Relaxed crystal structures

CuInTiO4 (R3m), relaxed in r2SCAN:
{"group": "R3m", "cell": {"a": 3.341, "c": 28.567}, "sites": [["In", "3a", 0, 0, 0], ["O", "3a", 0, 0, 0.1034], ["O", "3a", 0, 0, 0.37], ["Ti", "3a", 0, 0, 0.4445], ["O", "3a", 0, 0, 0.5041], ["Cu", "3a", 0, 0, 0.566], ["O", "3a", 0, 0, 0.6298]]}

CuInMoO5 (C2), relaxed in r2SCAN:
{"group": "C2", "cell": {"a": 4.126, "b": 10.767, "c": 5.432, "beta": 110.16}, "sites": [["In", "2a", 0, 0, 0], ["O", "2a", 0, 0.5302, 0], ["Cu", "2a", 0, 0.7075, 0], ["Mo", "2b", 0, 0.2442, 0.5], ["O", "4c", 0.1704, 0.1495, 0.3113], ["O", "4c", 0.1706, 0.8418, 0.2746]]}

Rb2CuInH4 (Amm2), relaxed in r2SCAN:
{"group": "Amm2", "cell": {"a": 7.856, "b": 6.68, "c": 6.641}, "sites": [["In", "2a", 0, 0, 0], ["H", "4d", 0, 0.2032, 0.2008], ["Cu", "2b", 0.5, 0, 0.0387], ["H", "4c", 0.3035, 0, 0.0325], ["Rb", "4c", 0.2314, 0, 0.5142]]}

Ba2CuInH4 (Amm2), relaxed in r2SCAN:
{"group": "Amm2", "cell": {"a": 4.744, "b": 5.28, "c": 12.143}, "sites": [["In", "2a", 0, 0, 0.445], ["Cu", "2b", 0.5, 0, 0.5503], ["Ba", "2a", 0, 0, 0.1379], ["Ba", "2b", 0.5, 0, 0.8428], ["H", "4d", 0, 0.2504, 0.3282], ["H", "4e", 0.5, 0.2381, 0.6361]]}

CuInSiO4 (I-4), relaxed in r2SCAN:
{"group": "I-4", "cell": {"a": 5.067, "c": 7.518}, "sites": [["Si", "2a", 0, 0, 0], ["In", "2c", 0, 0.5, 0.25], ["Cu", "2d", 0, 0.5, 0.75], ["O", "8g", 0.186, 0.192, 0.1215]]}

CuInZrO4 (R3m), relaxed in r2SCAN:
{"group": "R3m", "cell": {"a": 3.511, "c": 28.897}, "sites": [["In", "3a", 0, 0, 0], ["O", "3a", 0, 0, 0.1041], ["O", "3a", 0, 0, 0.3691], ["Zr", "3a", 0, 0, 0.4464], ["O", "3a", 0, 0, 0.5103], ["Cu", "3a", 0, 0, 0.5716], ["O", "3a", 0, 0, 0.6347]]}

CuInHfO4 (R3m), relaxed in r2SCAN:
{"group": "R3m", "cell": {"a": 3.488, "c": 28.862}, "sites": [["In", "3a", 0, 0, 0], ["O", "3a", 0, 0, 0.1045], ["O", "3a", 0, 0, 0.37], ["Hf", "3a", 0, 0, 0.4464], ["O", "3a", 0, 0, 0.5102], ["Cu", "3a", 0, 0, 0.5716], ["O", "3a", 0, 0, 0.6349]]}

CuInGeO4 (R3m), relaxed in r2SCAN:
{"group": "R3m", "cell": {"a": 3.348, "c": 27.718}, "sites": [["In", "3a", 0, 0, 0], ["O", "3a", 0, 0, 0.0985], ["O", "3a", 0, 0, 0.3724], ["Ge", "3a", 0, 0, 0.4409], ["O", "3a", 0, 0, 0.501], ["Cu", "3a", 0, 0, 0.5646], ["O", "3a", 0, 0, 0.6313]]}

Cu2ScInO4 (R-3m), relaxed in r2SCAN:
{"group": "R-3m", "cell": {"a": 3.26, "c": 34.376}, "sites": [["In", "3a", 0, 0, 0], ["Sc", "3b", 0, 0, 0.5], ["Cu", "6c", 0, 0, 0.2485], ["O", "6c", 0, 0, 0.3019], ["O", "6c", 0, 0, 0.1957]]}

Cu2InGaO4 (R-3m), relaxed in r2SCAN:
{"group": "R-3m", "cell": {"a": 3.133, "c": 34.643}, "sites": [["In", "3a", 0, 0, 0], ["Ga", "3b", 0, 0, 0.5], ["Cu", "6c", 0, 0, 0.2472], ["O", "6c", 0, 0, 0.3003], ["O", "6c", 0, 0, 0.1941]]}
